Relaxed surfaces of Nd2ZnPtO6 (P21/c)

Miller indices refer to the conventional cell with roughly a = 5.5 Å, b = 5.8 Å, c = 9.6 Å, beta = 124.7°. A slab's termination, or an adsorbate's site, needn't be the most stable one. Unless it was free, the lattice is the bulk crystal's, which may come from another functional.

A (011) slab with OH added as an adsorbate (1 H, 16 Nd, 49 O, 8 Pt and 8 Zn atoms, net moment 1 μB), relaxed in r2SCAN with the first 42 atoms held:
82
Lattice="10.9281 0 0 5.4485 9.7118 0 0 0 24.8045" pbc="T T F"
Zn 11.209 6.057 7.033
O 9.698 9.573 7.113
Zn 3.263 1.441 7.331
O 3.717 3.204 7.342
O 9.981 0.513 7.383
O 12.098 4.495 7.352
Nd 14.046 8.31 7.393
O 8.586 3.039 7.72
O 3.673 6.056 7.719
O 6.652 5.067 7.848
O 11.749 7.684 7.796
O 5.844 7.892 7.782
Nd 6.044 2.84 7.902
O 9.444 5.976 7.866
Nd 8.114 7.896 7.89
O 7.095 0.587 8.03
Nd 10.789 2.665 8.087
O 1.752 0.658 8.239
Pt 2.784 4.505 8.615
Pt 10.943 9.329 8.721
Pt 8.277 4.613 8.883
Pt 5.517 9.482 8.925
Nd 5.324 6.304 9.491
O 14.757 8.551 9.521
O 4.875 1.364 9.58
O 9.377 8.431 9.732
O 12.671 3.172 9.907
O 4.355 4.199 9.868
Nd 10.811 6.384 9.917
O 10.439 1.381 10.036
O 7.195 3.271 9.975
O 13.045 5.918 9.951
O 7.715 6.203 10.05
O 9.935 4.203 10.083
Nd 8.136 1.04 10.273
O 12.054 8.792 10.334
Nd 2.607 1.073 10.496
O 6.57 8.783 10.558
Zn 5.36 2.802 11.037
Zn 13.685 7.657 10.992
Zn 11.001 2.897 11.267
Zn 8.125 7.753 11.312
O 4.34 6.619 11.739
Nd 2.856 4.635 11.826
Nd 8.219 4.655 12.012
O 9.791 6.61 11.966
O 14.141 9.334 12.122
O 6.465 1.524 12.215
O 9.221 2.495 12.325
O 5.915 4.301 12.295
O 8.767 9.442 12.307
O 3.691 2.47 12.413
O 1.084 1.455 12.488
Nd 11.018 9.033 12.501
O 11.562 4.278 12.707
O 12.524 6.985 12.714
O 7.025 6.86 12.79
Nd 5.508 9.042 12.819
Pt 8.145 1.116 13.38
Pt 5.343 5.911 13.402
Pt 10.899 6.023 13.56
Pt 2.695 1.084 13.672
O 3.741 4.903 14.096
Nd 5.546 2.945 14.202
O 9.273 5.063 14.211
O 12.487 9.48 14.333
O 9.765 0.657 14.421
Nd 10.413 2.845 14.383
O 10.142 7.69 14.436
O 4.873 7.481 14.508
O 7.786 2.608 14.596
O 7.261 9.27 14.563
O 4.451 0.909 14.739
Nd 13.516 7.471 14.8
O 6.392 5.171 14.901
Nd 7.885 7.047 14.87
O 1.826 2.37 14.984
Zn 13.161 4.144 14.959
O 12.02 5.605 15.215
Zn 10.872 9.216 15.562
O 12.074 8.251 16.695
H 11.64 7.478 17.068

A (011) slab (16 Nd, 48 O, 8 Pt and 8 Zn atoms), relaxed in r2SCAN with the first 42 atoms held:
80
Lattice="10.9281 0 0 5.4485 9.7118 0 0 0 24.8045" pbc="T T F"
Zn 11.209 6.057 7.033
O 9.698 9.573 7.113
Zn 3.263 1.441 7.331
O 3.717 3.204 7.342
O 9.981 0.513 7.383
O 12.098 4.495 7.352
Nd 14.046 8.31 7.393
O 8.586 3.039 7.72
O 3.673 6.056 7.719
O 6.652 5.067 7.848
O 11.749 7.684 7.796
O 5.844 7.892 7.782
Nd 6.044 2.84 7.902
O 9.444 5.976 7.866
Nd 8.114 7.896 7.89
O 7.095 0.587 8.03
Nd 10.789 2.665 8.087
O 1.752 0.658 8.239
Pt 2.784 4.505 8.615
Pt 10.943 9.329 8.721
Pt 8.277 4.613 8.883
Pt 5.517 9.482 8.925
Nd 5.324 6.304 9.491
O 14.757 8.551 9.521
O 4.875 1.364 9.58
O 9.377 8.431 9.732
O 12.671 3.172 9.907
O 4.355 4.199 9.868
Nd 10.811 6.384 9.917
O 10.439 1.381 10.036
O 7.195 3.271 9.975
O 13.045 5.918 9.951
O 7.715 6.203 10.05
O 9.935 4.203 10.083
Nd 8.136 1.04 10.273
O 12.054 8.792 10.334
Nd 2.607 1.073 10.496
O 6.57 8.783 10.558
Zn 5.36 2.802 11.037
Zn 13.685 7.657 10.992
Zn 11.001 2.897 11.267
Zn 8.125 7.753 11.312
O 4.313 6.629 11.746
Nd 2.827 4.625 11.809
Nd 8.226 4.66 12.033
O 9.756 6.619 11.97
O 6.426 1.495 12.221
O 9.166 2.426 12.33
O 5.922 4.317 12.265
O 14.095 9.206 12.255
O 1.078 1.499 12.437
O 3.69 2.525 12.395
Nd 10.999 9.026 12.389
O 8.764 9.491 12.354
O 12.433 6.979 12.571
O 11.487 4.334 12.723
O 7.053 6.859 12.784
Nd 5.558 9.105 12.813
Pt 8.084 1.085 13.422
Pt 5.365 5.928 13.379
Pt 10.867 6.081 13.583
Pt 2.65 1.192 13.689
O 3.682 5.039 14.065
Nd 5.572 3.034 14.217
O 9.266 5.111 14.273
Nd 10.318 2.859 14.402
Nd 13.698 7.514 14.414
O 12.366 9.433 14.438
O 9.709 0.63 14.456
O 5.04 7.516 14.523
O 10.062 7.725 14.51
O 7.776 2.659 14.584
O 7.209 9.354 14.586
O 4.265 1.202 14.95
O 6.382 5.185 14.919
Nd 7.763 7.099 14.914
O 1.717 2.493 14.963
Zn 13.099 4.257 14.972
O 12.113 5.837 15.19
Zn 10.601 9.353 15.271

A (011) slab (16 Nd, 48 O, 8 Pt and 8 Zn atoms), relaxed in HSE06+D4 with the first 42 atoms held:
80
Lattice="10.9281 0 0 5.4485 9.7118 0 0 0 24.8045" pbc="T T F"
Zn 11.209 6.057 7.033
O 9.698 9.573 7.113
Zn 3.263 1.441 7.331
O 3.717 3.204 7.342
O 9.981 0.513 7.383
O 12.098 4.495 7.352
Nd 14.046 8.31 7.393
O 8.586 3.039 7.72
O 3.673 6.056 7.719
O 6.652 5.067 7.848
O 11.749 7.684 7.796
O 5.844 7.892 7.782
Nd 6.044 2.84 7.902
O 9.444 5.976 7.866
Nd 8.114 7.896 7.89
O 7.095 0.587 8.03
Nd 10.789 2.665 8.087
O 1.752 0.658 8.239
Pt 2.784 4.505 8.615
Pt 10.943 9.329 8.721
Pt 8.277 4.613 8.883
Pt 5.517 9.482 8.925
Nd 5.324 6.304 9.491
O 14.757 8.551 9.521
O 4.875 1.364 9.58
O 9.377 8.431 9.732
O 12.671 3.172 9.907
O 4.355 4.199 9.868
Nd 10.811 6.384 9.917
O 10.439 1.381 10.036
O 7.195 3.271 9.975
O 13.045 5.918 9.951
O 7.715 6.203 10.05
O 9.935 4.203 10.083
Nd 8.136 1.04 10.273
O 12.054 8.792 10.334
Nd 2.607 1.073 10.496
O 6.57 8.783 10.558
Zn 5.36 2.802 11.037
Zn 13.685 7.657 10.992
Zn 11.001 2.897 11.267
Zn 8.125 7.753 11.312
O 4.309 6.605 11.722
Nd 2.827 4.618 11.776
Nd 8.228 4.66 12.001
O 9.762 6.604 11.952
O 6.437 1.484 12.22
O 14.1 9.231 12.226
O 9.153 2.429 12.321
O 5.94 4.31 12.264
O 8.792 9.514 12.329
O 1.094 1.478 12.409
O 3.675 2.53 12.385
Nd 11.006 9.032 12.359
O 12.411 6.992 12.556
O 11.499 4.344 12.712
O 7.044 6.837 12.751
Nd 5.547 9.117 12.787
Pt 5.366 5.922 13.336
Pt 8.091 1.086 13.399
Pt 10.868 6.078 13.544
Pt 2.655 1.189 13.646
O 3.692 5.046 14.008
Nd 5.591 3.037 14.187
O 9.283 5.11 14.227
O 9.716 0.65 14.41
Nd 10.311 2.863 14.368
O 5.013 7.509 14.446
Nd 13.685 7.499 14.372
O 12.39 9.431 14.397
O 10.076 7.719 14.457
O 7.228 9.342 14.52
O 7.773 2.628 14.575
Nd 7.78 7.099 14.842
O 4.274 1.202 14.881
O 1.712 2.486 14.894
Zn 13.109 4.25 14.908
O 6.379 5.201 14.869
O 12.111 5.829 15.131
Zn 10.621 9.358 15.217

A (011) slab with OH added as an adsorbate (1 H, 16 Nd, 49 O, 8 Pt and 8 Zn atoms, net moment 1 μB), relaxed in HSE06+D4 with the first 42 atoms held:
82
Lattice="10.9281 0 0 5.4485 9.7118 0 0 0 24.8045" pbc="T T F"
Zn 11.209 6.057 7.033
O 9.698 9.573 7.113
Zn 3.263 1.441 7.331
O 3.717 3.204 7.342
O 9.981 0.513 7.383
O 12.098 4.495 7.352
Nd 14.046 8.31 7.393
O 8.586 3.039 7.72
O 3.673 6.056 7.719
O 6.652 5.067 7.848
O 11.749 7.684 7.796
O 5.844 7.892 7.782
Nd 6.044 2.84 7.902
O 9.444 5.976 7.866
Nd 8.114 7.896 7.89
O 7.095 0.587 8.03
Nd 10.789 2.665 8.087
O 1.752 0.658 8.239
Pt 2.784 4.505 8.615
Pt 10.943 9.329 8.721
Pt 8.277 4.613 8.883
Pt 5.517 9.482 8.925
Nd 5.324 6.304 9.491
O 14.757 8.551 9.521
O 4.875 1.364 9.58
O 9.377 8.431 9.732
O 12.671 3.172 9.907
O 4.355 4.199 9.868
Nd 10.811 6.384 9.917
O 10.439 1.381 10.036
O 7.195 3.271 9.975
O 13.045 5.918 9.951
O 7.715 6.203 10.05
O 9.935 4.203 10.083
Nd 8.136 1.04 10.273
O 12.054 8.792 10.334
Nd 2.607 1.073 10.496
O 6.57 8.783 10.558
Zn 5.36 2.802 11.037
Zn 13.685 7.657 10.992
Zn 11.001 2.897 11.267
Zn 8.125 7.753 11.312
O 4.328 6.615 11.714
Nd 2.86 4.632 11.776
Nd 8.232 4.663 11.965
O 9.803 6.58 11.951
O 14.141 9.411 12.138
O 6.479 1.506 12.25
O 5.949 4.277 12.278
O 8.789 9.443 12.276
O 3.693 2.471 12.392
O 9.189 2.485 12.355
O 1.083 1.435 12.502
Nd 11.017 9.017 12.476
O 11.592 4.267 12.679
O 12.504 6.98 12.698
O 7.023 6.82 12.754
Nd 5.522 9.022 12.811
Pt 5.355 5.885 13.348
Pt 8.141 1.116 13.406
Pt 10.906 5.987 13.521
Pt 2.714 1.055 13.636
O 3.772 4.867 14.035
Nd 5.436 2.949 14.13
O 9.309 4.991 14.159
Nd 10.542 2.798 14.323
O 12.518 9.433 14.285
O 9.772 0.668 14.4
O 4.86 7.443 14.449
O 10.15 7.639 14.386
O 7.267 9.223 14.5
O 4.472 0.871 14.678
O 7.732 2.436 14.696
O 6.424 5.117 14.816
Nd 7.891 7.014 14.808
Nd 13.525 7.431 14.754
Zn 13.198 4.135 14.927
O 1.874 2.354 14.959
O 12.037 5.581 15.153
Zn 10.883 9.173 15.509
O 12.089 8.211 16.649
H 11.663 7.425 16.998

A (011) slab with H added as an adsorbate (1 H, 16 Nd, 48 O, 8 Pt and 8 Zn atoms, net moment 1 μB), relaxed in r2SCAN with the first 52 atoms held:
81
Lattice="10.9281 0 0 5.4485 9.7118 0 0 0 24.8045" pbc="T T F"
Zn 11.209 6.057 7.033
O 9.698 9.573 7.113
Zn 3.263 1.441 7.331
O 3.717 3.204 7.342
O 9.981 0.513 7.383
O 12.098 4.495 7.352
Nd 14.046 8.31 7.393
O 8.586 3.039 7.72
O 3.673 6.056 7.719
O 6.652 5.067 7.848
O 11.749 7.684 7.796
O 5.844 7.892 7.782
Nd 6.044 2.84 7.902
O 9.444 5.976 7.866
Nd 8.114 7.896 7.89
O 7.095 0.587 8.03
Nd 10.789 2.665 8.087
O 1.752 0.658 8.239
Pt 2.784 4.505 8.615
Pt 10.943 9.329 8.721
Pt 8.277 4.613 8.883
Pt 5.517 9.482 8.925
Nd 5.324 6.304 9.491
O 14.757 8.551 9.521
O 4.875 1.364 9.58
O 9.377 8.431 9.732
O 12.671 3.172 9.907
O 4.355 4.199 9.868
Nd 10.811 6.384 9.917
O 10.439 1.381 10.036
O 7.195 3.271 9.975
O 13.045 5.918 9.951
O 7.715 6.203 10.05
O 9.935 4.203 10.083
Nd 8.136 1.04 10.273
O 12.054 8.792 10.334
Nd 2.607 1.073 10.496
O 6.57 8.783 10.558
Zn 5.36 2.802 11.037
Zn 13.685 7.657 10.992
Zn 11.001 2.897 11.267
Zn 8.125 7.753 11.312
O 4.311 6.628 11.747
Nd 2.826 4.626 11.809
Nd 8.225 4.659 12.031
O 9.756 6.618 11.971
O 6.426 1.496 12.222
O 9.166 2.427 12.33
O 14.094 9.207 12.255
O 1.078 1.5 12.437
O 3.69 2.526 12.397
O 8.764 9.492 12.354
O 5.927 4.316 12.293
O 12.465 6.97 12.619
Nd 10.998 9.059 12.56
O 11.512 4.297 12.708
Nd 5.479 9.092 12.727
O 7.064 6.92 12.829
Pt 8.107 1.083 13.436
Pt 5.377 5.944 13.396
Pt 2.712 1.218 13.636
Pt 10.885 6.066 13.562
O 3.733 4.98 14.07
Nd 5.614 2.985 14.222
O 9.268 5.108 14.261
O 9.777 0.653 14.446
Nd 10.345 2.883 14.368
Nd 13.654 7.506 14.514
O 5.008 7.556 14.498
O 10.128 7.723 14.458
O 12.438 9.445 14.489
O 4.447 0.993 14.642
O 7.826 2.673 14.587
O 7.224 9.439 14.676
O 6.418 5.198 14.929
Nd 7.904 6.963 14.923
O 1.795 2.466 14.98
Zn 13.141 4.241 14.985
O 12.105 5.778 15.186
H 1.27 0.186 15.362
Zn 10.71 9.261 15.675

A (011) slab with H added as an adsorbate (1 H, 16 Nd, 48 O, 8 Pt and 8 Zn atoms, net moment 1 μB), relaxed in r2SCAN with the first 52 atoms held:
81
Lattice="10.9281 0 0 5.4485 9.7118 0 0 0 24.8045" pbc="T T F"
Zn 11.209 6.057 7.033
O 9.698 9.573 7.113
Zn 3.263 1.441 7.331
O 3.717 3.204 7.342
O 9.981 0.513 7.383
O 12.098 4.495 7.352
Nd 14.046 8.31 7.393
O 8.586 3.039 7.72
O 3.673 6.056 7.719
O 6.652 5.067 7.848
O 11.749 7.684 7.796
O 5.844 7.892 7.782
Nd 6.044 2.84 7.902
O 9.444 5.976 7.866
Nd 8.114 7.896 7.89
O 7.095 0.587 8.03
Nd 10.789 2.665 8.087
O 1.752 0.658 8.239
Pt 2.784 4.505 8.615
Pt 10.943 9.329 8.721
Pt 8.277 4.613 8.883
Pt 5.517 9.482 8.925
Nd 5.324 6.304 9.491
O 14.757 8.551 9.521
O 4.875 1.364 9.58
O 9.377 8.431 9.732
O 12.671 3.172 9.907
O 4.355 4.199 9.868
Nd 10.811 6.384 9.917
O 10.439 1.381 10.036
O 7.195 3.271 9.975
O 13.045 5.918 9.951
O 7.715 6.203 10.05
O 9.935 4.203 10.083
Nd 8.136 1.04 10.273
O 12.054 8.792 10.334
Nd 2.607 1.073 10.496
O 6.57 8.783 10.558
Zn 5.36 2.802 11.037
Zn 13.685 7.657 10.992
Zn 11.001 2.897 11.267
Zn 8.125 7.753 11.312
O 4.311 6.628 11.747
Nd 2.826 4.626 11.809
Nd 8.225 4.659 12.031
O 9.756 6.618 11.971
O 6.426 1.496 12.222
O 9.166 2.427 12.33
O 14.094 9.207 12.255
O 1.078 1.5 12.437
O 3.69 2.526 12.397
O 8.764 9.492 12.354
O 5.929 4.314 12.315
O 12.438 6.948 12.591
Nd 10.979 9.049 12.564
O 11.481 4.3 12.674
Nd 5.559 9.048 12.741
O 7.026 6.884 12.795
Pt 8.064 1.082 13.424
Pt 5.349 5.94 13.404
Pt 10.859 6.051 13.557
Pt 2.669 1.152 13.661
O 3.684 5.01 14.088
Nd 5.569 3.002 14.238
O 9.247 5.109 14.251
Nd 10.369 3.011 14.351
O 9.726 0.678 14.528
Nd 13.568 7.37 14.508
O 4.909 7.553 14.499
O 10.135 7.71 14.464
O 7.169 9.328 14.533
O 12.466 9.42 14.506
O 7.791 2.667 14.585
O 4.438 0.961 14.65
O 6.387 5.235 14.943
Nd 7.835 7.136 14.911
O 1.73 2.432 14.975
Zn 13.179 4.166 15.012
O 12.029 5.65 15.195
H 9.478 0.316 15.386
Zn 10.724 9.258 15.676

A (011) slab with H added as an adsorbate (1 H, 16 Nd, 48 O, 8 Pt and 8 Zn atoms, net moment 1 μB), relaxed in r2SCAN with the first 52 atoms held:
81
Lattice="10.9281 0 0 5.4485 9.7118 0 0 0 24.8045" pbc="T T F"
Zn 11.209 6.057 7.033
O 9.698 9.573 7.113
Zn 3.263 1.441 7.331
O 3.717 3.204 7.342
O 9.981 0.513 7.383
O 12.098 4.495 7.352
Nd 14.046 8.31 7.393
O 8.586 3.039 7.72
O 3.673 6.056 7.719
O 6.652 5.067 7.848
O 11.749 7.684 7.796
O 5.844 7.892 7.782
Nd 6.044 2.84 7.902
O 9.444 5.976 7.866
Nd 8.114 7.896 7.89
O 7.095 0.587 8.03
Nd 10.789 2.665 8.087
O 1.752 0.658 8.239
Pt 2.784 4.505 8.615
Pt 10.943 9.329 8.721
Pt 8.277 4.613 8.883
Pt 5.517 9.482 8.925
Nd 5.324 6.304 9.491
O 14.757 8.551 9.521
O 4.875 1.364 9.58
O 9.377 8.431 9.732
O 12.671 3.172 9.907
O 4.355 4.199 9.868
Nd 10.811 6.384 9.917
O 10.439 1.381 10.036
O 7.195 3.271 9.975
O 13.045 5.918 9.951
O 7.715 6.203 10.05
O 9.935 4.203 10.083
Nd 8.136 1.04 10.273
O 12.054 8.792 10.334
Nd 2.607 1.073 10.496
O 6.57 8.783 10.558
Zn 5.36 2.802 11.037
Zn 13.685 7.657 10.992
Zn 11.001 2.897 11.267
Zn 8.125 7.753 11.312
O 4.311 6.628 11.747
Nd 2.826 4.626 11.809
Nd 8.225 4.659 12.031
O 9.756 6.618 11.971
O 6.426 1.496 12.222
O 9.166 2.427 12.33
O 14.094 9.207 12.255
O 1.078 1.5 12.437
O 3.69 2.526 12.397
O 8.764 9.492 12.354
O 5.924 4.31 12.285
Nd 10.997 9.052 12.541
O 12.47 6.968 12.607
O 11.504 4.3 12.715
O 7.057 6.885 12.791
Nd 5.507 9.089 12.771
Pt 8.096 1.086 13.425
Pt 5.377 5.936 13.383
Pt 10.882 6.07 13.562
Pt 2.672 1.161 13.654
O 3.733 4.982 14.07
Nd 5.595 2.999 14.212
O 9.27 5.118 14.257
O 9.742 0.646 14.435
Nd 10.342 2.868 14.401
O 10.128 7.74 14.447
O 5.021 7.536 14.498
Nd 13.664 7.514 14.496
O 12.413 9.444 14.468
O 4.405 0.983 14.591
O 7.803 2.669 14.576
O 7.245 9.406 14.562
O 6.432 5.209 14.895
Nd 7.865 7.084 14.895
O 1.781 2.467 14.961
Zn 13.13 4.239 14.968
O 12.114 5.792 15.176
Zn 10.727 9.268 15.652
H 10.674 9.158 17.18

A (011) slab (16 Nd, 48 O, 8 Pt and 8 Zn atoms), relaxed in HSE06+D4 with the first 52 atoms held:
80
Lattice="10.9281 0 0 5.4485 9.7118 0 0 0 24.8045" pbc="T T F"
Zn 11.209 6.057 7.033
O 9.698 9.573 7.113
Zn 3.263 1.441 7.331
O 3.717 3.204 7.342
O 9.981 0.513 7.383
O 12.098 4.495 7.352
Nd 14.046 8.31 7.393
O 8.586 3.039 7.72
O 3.673 6.056 7.719
O 6.652 5.067 7.848
O 11.749 7.684 7.796
O 5.844 7.892 7.782
Nd 6.044 2.84 7.902
O 9.444 5.976 7.866
Nd 8.114 7.896 7.89
O 7.095 0.587 8.03
Nd 10.789 2.665 8.087
O 1.752 0.658 8.239
Pt 2.784 4.505 8.615
Pt 10.943 9.329 8.721
Pt 8.277 4.613 8.883
Pt 5.517 9.482 8.925
Nd 5.324 6.304 9.491
O 14.757 8.551 9.521
O 4.875 1.364 9.58
O 9.377 8.431 9.732
O 12.671 3.172 9.907
O 4.355 4.199 9.868
Nd 10.811 6.384 9.917
O 10.439 1.381 10.036
O 7.195 3.271 9.975
O 13.045 5.918 9.951
O 7.715 6.203 10.05
O 9.935 4.203 10.083
Nd 8.136 1.04 10.273
O 12.054 8.792 10.334
Nd 2.607 1.073 10.496
O 6.57 8.783 10.558
Zn 5.36 2.802 11.037
Zn 13.685 7.657 10.992
Zn 11.001 2.897 11.267
Zn 8.125 7.753 11.312
O 4.311 6.628 11.747
Nd 2.826 4.626 11.809
Nd 8.225 4.659 12.031
O 9.756 6.618 11.971
O 6.426 1.496 12.222
O 9.166 2.427 12.33
O 14.094 9.207 12.255
O 1.078 1.5 12.437
O 3.69 2.526 12.397
O 8.764 9.492 12.354
O 5.935 4.319 12.267
Nd 10.994 9.034 12.361
O 12.408 6.992 12.558
O 11.495 4.352 12.716
O 7.044 6.844 12.763
Nd 5.554 9.118 12.795
Pt 5.37 5.928 13.349
Pt 8.087 1.087 13.395
Pt 10.868 6.086 13.555
Pt 2.65 1.194 13.661
O 3.699 5.046 14.024
Nd 5.585 3.037 14.188
O 9.287 5.112 14.237
O 9.706 0.648 14.415
Nd 10.322 2.857 14.369
Nd 13.695 7.521 14.361
O 12.378 9.44 14.394
O 5.026 7.513 14.463
O 10.073 7.722 14.471
O 7.215 9.356 14.54
O 7.775 2.645 14.55
O 4.271 1.202 14.892
O 1.723 2.501 14.91
Zn 13.113 4.266 14.934
O 6.39 5.198 14.872
Nd 7.775 7.108 14.854
O 12.122 5.848 15.135
Zn 10.613 9.356 15.226

A (011) slab with H added as an adsorbate (1 H, 16 Nd, 48 O, 8 Pt and 8 Zn atoms, net moment 1 μB), relaxed in HSE06+D4 with the first 52 atoms held:
81
Lattice="10.9281 0 0 5.4485 9.7118 0 0 0 24.8045" pbc="T T F"
Zn 11.209 6.057 7.033
O 9.698 9.573 7.113
Zn 3.263 1.441 7.331
O 3.717 3.204 7.342
O 9.981 0.513 7.383
O 12.098 4.495 7.352
Nd 14.046 8.31 7.393
O 8.586 3.039 7.72
O 3.673 6.056 7.719
O 6.652 5.067 7.848
O 11.749 7.684 7.796
O 5.844 7.892 7.782
Nd 6.044 2.84 7.902
O 9.444 5.976 7.866
Nd 8.114 7.896 7.89
O 7.095 0.587 8.03
Nd 10.789 2.665 8.087
O 1.752 0.658 8.239
Pt 2.784 4.505 8.615
Pt 10.943 9.329 8.721
Pt 8.277 4.613 8.883
Pt 5.517 9.482 8.925
Nd 5.324 6.304 9.491
O 14.757 8.551 9.521
O 4.875 1.364 9.58
O 9.377 8.431 9.732
O 12.671 3.172 9.907
O 4.355 4.199 9.868
Nd 10.811 6.384 9.917
O 10.439 1.381 10.036
O 7.195 3.271 9.975
O 13.045 5.918 9.951
O 7.715 6.203 10.05
O 9.935 4.203 10.083
Nd 8.136 1.04 10.273
O 12.054 8.792 10.334
Nd 2.607 1.073 10.496
O 6.57 8.783 10.558
Zn 5.36 2.802 11.037
Zn 13.685 7.657 10.992
Zn 11.001 2.897 11.267
Zn 8.125 7.753 11.312
O 4.311 6.628 11.747
Nd 2.826 4.626 11.809
Nd 8.225 4.659 12.031
O 9.756 6.618 11.971
O 6.426 1.496 12.222
O 9.166 2.427 12.33
O 14.094 9.207 12.255
O 1.078 1.5 12.437
O 3.69 2.526 12.397
O 8.764 9.492 12.354
O 5.942 4.319 12.291
Nd 10.994 9.066 12.529
O 12.444 6.98 12.603
O 11.52 4.312 12.701
Nd 5.472 9.1 12.706
O 7.056 6.908 12.813
Pt 8.109 1.085 13.408
Pt 5.383 5.945 13.364
Pt 10.889 6.069 13.532
Pt 2.711 1.221 13.609
O 3.752 4.986 14.026
Nd 5.626 2.989 14.192
O 9.29 5.109 14.225
Nd 10.349 2.878 14.337
O 9.769 0.667 14.402
O 4.989 7.551 14.437
O 10.14 7.719 14.408
O 12.441 9.454 14.437
Nd 13.647 7.519 14.464
O 4.436 1.017 14.605
O 7.826 2.661 14.55
O 7.23 9.449 14.633
O 1.8 2.475 14.928
Zn 13.157 4.25 14.945
O 6.432 5.211 14.875
Nd 7.929 6.959 14.871
O 12.116 5.789 15.128
H 1.285 0.188 15.325
Zn 10.706 9.274 15.628
